Relaxed point defects in AlNiCo2Fe2 (P-3m1)

Each is one defect in a periodic cell, named by the atoms that it adds and removes. Nearby atoms may have rearranged, and its site needn't be the most stable one. Unless it was free, the lattice is the bulk crystal's, which may come from another functional.

One Fe vacancy (Al12Co24Fe23Ni12, net moment 118.5 μB), relaxed in r2SCAN:
71
Lattice="8.0811 0 -4.9117 -4.0406 6.9984 -4.9117 4.0406 6.9984 4.9117" pbc="T T T"
Ni 6.053 3.513 -7.369
Ni 4.057 6.922 -7.396
Fe 6.057 5.846 -6.498
Fe 2.013 5.905 -6.47
Co 3.93 9.285 -6.489
Co 4.024 4.691 -5.794
Co 6.037 8.17 -5.789
Al 3.95 7.081 -4.966
Al 2.027 10.4 -4.965
Al 8.079 0.008 -4.912
Al 2.017 3.503 -4.908
Al 6.048 3.513 -4.912
Al 0.057 7.045 -4.932
Al 8.065 7.007 -4.915
Al 6.028 10.502 -4.925
Co 4.042 2.33 -4.016
Co 8.069 2.342 -4.022
Co -2 5.843 -4.047
Co 2.011 5.822 -4.014
Co 6.028 5.863 -4.047
Co -0.029 9.347 -4.012
Co 8.071 9.339 -4.029
Co 4.043 9.351 -3.993
Co 6.054 12.85 -4.017
Fe 2.011 8.174 -3.41
Fe -0.002 4.669 -3.327
Fe 4.023 4.681 -3.339
Fe 8.056 4.652 -3.314
Fe -2.056 8.181 -3.311
Fe 6.047 8.182 -3.334
Fe 4.029 11.672 -3.336
Fe 8.079 11.664 -3.341
Fe 6.1 1.201 -3.208
Ni 5.988 3.571 -2.484
Ni -0.007 7.016 -2.466
Ni 4.02 7.008 -2.474
Ni 8.067 6.998 -2.458
Ni 2.001 10.495 -2.474
Ni 6.063 10.535 -2.452
Ni 2.031 3.485 -2.448
Fe -0.004 2.335 -1.572
Fe 4.086 2.304 -1.556
Fe 2.01 5.834 -1.58
Fe 6.043 5.843 -1.588
Fe 10.081 5.837 -1.571
Fe -0.024 9.338 -1.579
Fe 4.034 9.346 -1.586
Fe 8.076 9.342 -1.574
Fe 2.018 12.833 -1.592
Co 2.03 1.168 -0.881
Co -0.008 4.671 -0.881
Co 4.034 4.657 -0.881
Co 8.053 4.669 -0.878
Co 2.007 8.171 -0.903
Co 6.051 8.174 -0.885
Co 10.096 8.175 -0.859
Co -0.009 11.67 -0.885
Co 4.043 11.687 -0.884
Al 2.007 3.503 0.007
Al 4.024 7.002 -0.009
Al 8.074 7.002 0
Al 2.019 10.503 -0.01
Co 2.002 5.841 0.886
Co 6.044 5.813 0.865
Co 4.034 9.334 0.889
Fe 4.026 4.672 1.577
Fe 2.009 8.172 1.586
Fe 6.054 8.159 1.58
Ni 8.071 7.003 2.439
Ni 2.024 3.526 2.455
Ni 4.03 6.998 2.454

One Co vacancy (Al12Co23Fe24Ni12, net moment 120 μB), relaxed in r2SCAN:
71
Lattice="8.0811 0 -4.9117 -4.0406 6.9984 -4.9117 4.0406 6.9984 4.9117" pbc="T T T"
Ni 4.042 6.988 -7.35
Ni 6.069 10.504 -7.35
Fe 4.041 9.331 -6.551
Fe 2.03 5.827 -6.495
Fe 6.057 5.833 -6.498
Co 4.058 4.646 -5.783
Co 2.03 8.168 -5.807
Co 6.053 8.172 -5.807
Al 8.085 0.079 -4.894
Al 2.024 3.492 -4.907
Al 6.128 3.457 -4.894
Al 0.005 7.003 -4.918
Al 4.045 6.99 -4.907
Al 6.066 10.506 -4.907
Co 4.063 2.329 -4.032
Co 2.02 5.831 -4.029
Co 6.068 5.81 -4.03
Co -2.028 5.853 -4.032
Co -0.023 9.336 -4.03
Co 4.041 9.331 -4.046
Co 8.082 9.331 -4.029
Co 6.076 12.848 -4.03
Fe 6.128 1.201 -3.359
Fe 8.078 4.59 -3.359
Fe -2.084 8.205 -3.359
Fe -0.005 4.674 -3.334
Fe 4.039 4.658 -3.324
Fe 2.014 8.17 -3.336
Fe 6.059 8.157 -3.336
Fe 4.048 11.667 -3.336
Fe 8.089 11.666 -3.324
Ni 4.069 0.008 -2.466
Ni -0.021 7.02 -2.466
Ni 4.038 6.995 -2.455
Ni 8.073 6.97 -2.466
Ni 2.018 10.502 -2.455
Ni 6.065 10.497 -2.455
Ni -2.012 3.492 -2.449
Ni 2.009 3.496 -2.449
Ni 6.051 3.503 -2.438
Fe 4.043 2.335 -1.586
Fe 2.013 5.838 -1.587
Fe 6.052 5.826 -1.583
Fe 10.103 5.829 -1.586
Fe -0.001 9.342 -1.583
Fe 4.041 9.331 -1.583
Fe 8.08 9.322 -1.587
Fe 2.029 12.834 -1.587
Fe 0 2.333 -1.509
Co 2.042 1.158 -0.906
Co -0.004 4.688 -0.906
Co 4.015 4.66 -0.872
Co 8.079 4.656 -0.895
Co 2.017 8.169 -0.888
Co 6.059 8.159 -0.888
Co 10.084 8.15 -0.906
Co 0.008 11.689 -0.872
Co 4.046 11.665 -0.888
Al 1.95 3.463 0.018
Al 6.051 3.5 0.005
Al -0.007 7.001 -0.006
Al 4.033 6.999 0.005
Al 8.083 6.992 -0.006
Al 2.024 10.504 0.005
Co 2.006 5.815 0.88
Co 6.06 5.833 0.882
Co 4.041 9.331 0.903
Fe 4.035 4.671 1.587
Fe 2.016 8.157 1.578
Fe 6.07 8.165 1.578
Ni 4.043 7.01 2.463

One Ni vacancy (Al12Co24Fe24Ni11, net moment 120.8 μB), relaxed in r2SCAN:
71
Lattice="8.0811 0 -4.9117 -4.0406 6.9984 -4.9117 4.0406 6.9984 4.9117" pbc="T T T"
Al 4.041 6.998 -9.708
Fe 2.088 5.867 -6.528
Fe 5.997 5.873 -6.528
Fe 4.037 9.256 -6.528
Co 4.044 4.636 -5.781
Co 1.993 8.177 -5.781
Co 6.085 8.183 -5.781
Al 4.041 6.998 -5.027
Al 2.028 3.495 -4.91
Al 6.061 3.499 -4.912
Al 0 6.998 -4.912
Al 8.081 7.008 -4.91
Al 2.012 10.493 -4.91
Al 6.061 10.498 -4.912
Co 4.055 2.317 -4.014
Co 8.078 2.363 -4.042
Co -1.993 5.82 -4.042
Co 2.034 5.838 -4.043
Co 6.049 5.841 -4.043
Co -0.021 9.327 -4.014
Co 4.038 9.316 -4.043
Co 8.088 9.352 -4.014
Co 6.037 12.813 -4.042
Fe 6.125 1.125 -3.295
Fe 0.014 4.671 -3.338
Fe 4.043 4.662 -3.327
Fe 8.07 4.675 -3.338
Fe -2.088 8.13 -3.295
Fe 2.016 8.164 -3.327
Fe 6.063 8.169 -3.327
Fe 4.038 11.65 -3.338
Fe 8.085 11.74 -3.295
Ni -2.02 3.513 -2.458
Ni 2.02 3.499 -2.456
Ni 6.061 3.486 -2.454
Ni 10.09 3.492 -2.458
Ni -0.012 7.005 -2.454
Ni 4.041 6.998 -2.486
Ni 8.081 6.998 -2.456
Ni 2.02 10.498 -2.456
Ni 6.073 10.504 -2.454
Ni 4.052 13.99 -2.458
Fe -0.003 2.337 -1.584
Fe 4.027 2.328 -1.574
Fe 2.017 5.838 -1.591
Fe 6.057 5.827 -1.591
Fe 10.099 5.828 -1.584
Fe 0.003 9.346 -1.574
Fe 4.047 9.331 -1.591
Fe 8.092 9.322 -1.574
Fe 2.025 12.831 -1.584
Co 2.006 1.161 -0.869
Co 8.075 4.645 -0.898
Co -0.015 4.681 -0.898
Co 4.035 4.666 -0.881
Co 2.024 8.169 -0.881
Co 6.063 8.16 -0.881
Co 10.113 8.156 -0.869
Co 0.002 11.679 -0.869
Co 4.062 11.669 -0.898
Al 2.012 3.504 -0.002
Al 4.041 6.998 0
Al 8.081 6.989 -0.002
Al 2.028 10.503 -0.002
Co 2.018 5.837 0.881
Co 6.058 5.828 0.881
Co 4.046 9.331 0.881
Fe 4.034 4.666 1.591
Fe 2.024 8.17 1.591
Fe 6.064 8.159 1.591
Ni 4.041 6.998 2.486

One Al vacancy (Al11Co24Fe24Ni12, net moment 122.6 μB), relaxed in r2SCAN:
71
Lattice="8.0811 0 -4.9117 -4.0406 6.9984 -4.9117 4.0406 6.9984 4.9117" pbc="T T T"
Ni 4.059 6.995 -7.352
Fe 2.033 5.838 -6.498
Fe 6.079 5.818 -6.489
Fe 4.046 9.325 -6.49
Co 4.055 4.661 -5.791
Co 2.011 8.168 -5.79
Co 6.075 8.162 -5.812
Al 2.024 3.507 -4.917
Al 6.073 3.486 -4.905
Al -0.048 7.039 -4.926
Al 4.05 7.003 -4.912
Al 2.031 10.503 -4.903
Al 6.08 10.495 -4.915
Co 4.047 2.325 -4.02
Co 8.079 2.313 -4.004
Co -2.02 5.822 -4.002
Co 2.015 5.85 -4.037
Co 6.069 5.824 -4.022
Co 0.029 9.344 -4.007
Co 4.055 9.337 -4.021
Co 8.097 9.328 -4.026
Co 6.11 12.837 -4.042
Fe -2.025 8.151 -3.412
Fe 6.087 1.149 -3.335
Fe 0.014 4.657 -3.322
Fe 4.044 4.663 -3.33
Fe 8.088 4.656 -3.323
Fe 2.033 8.177 -3.323
Fe 6.074 8.162 -3.331
Fe 4.057 11.674 -3.324
Fe 8.103 11.674 -3.332
Ni 2.029 3.503 -2.474
Ni 0 7.003 -2.461
Ni 4.048 6.996 -2.461
Ni 8.098 6.991 -2.458
Ni -2.008 10.482 -2.462
Ni 6.077 10.504 -2.457
Ni 4.063 13.991 -2.473
Ni -1.978 3.47 -2.442
Ni 6.049 3.484 -2.445
Ni 2.037 10.541 -2.441
Fe 3.986 2.292 -1.556
Fe 2.022 5.824 -1.588
Fe 6.068 5.825 -1.574
Fe 10.132 5.83 -1.582
Fe 0.016 9.338 -1.579
Fe 4.052 9.343 -1.574
Fe 8.102 9.326 -1.579
Fe 0.102 2.22 -1.524
Fe 1.988 12.962 -1.522
Co 0.021 4.627 -0.879
Co 4.038 4.643 -0.884
Co 8.097 4.662 -0.881
Co 10.153 8.141 -0.877
Co 2.029 8.166 -0.884
Co 6.076 8.165 -0.873
Co 0.022 11.7 -0.875
Co 4.034 11.694 -0.879
Co 0.101 0.042 -0.046
Al 2.033 3.421 -0.016
Al 0.009 6.984 -0.006
Al 4.047 6.988 -0.024
Al 8.102 6.994 -0.005
Al 2.037 10.498 0.008
Co 2.024 5.804 0.865
Co 6.074 5.842 0.894
Co 4.058 9.321 0.893
Fe 4.052 4.668 1.588
Fe 2.034 8.153 1.584
Fe 6.07 8.161 1.632
Ni 4.027 6.981 2.379
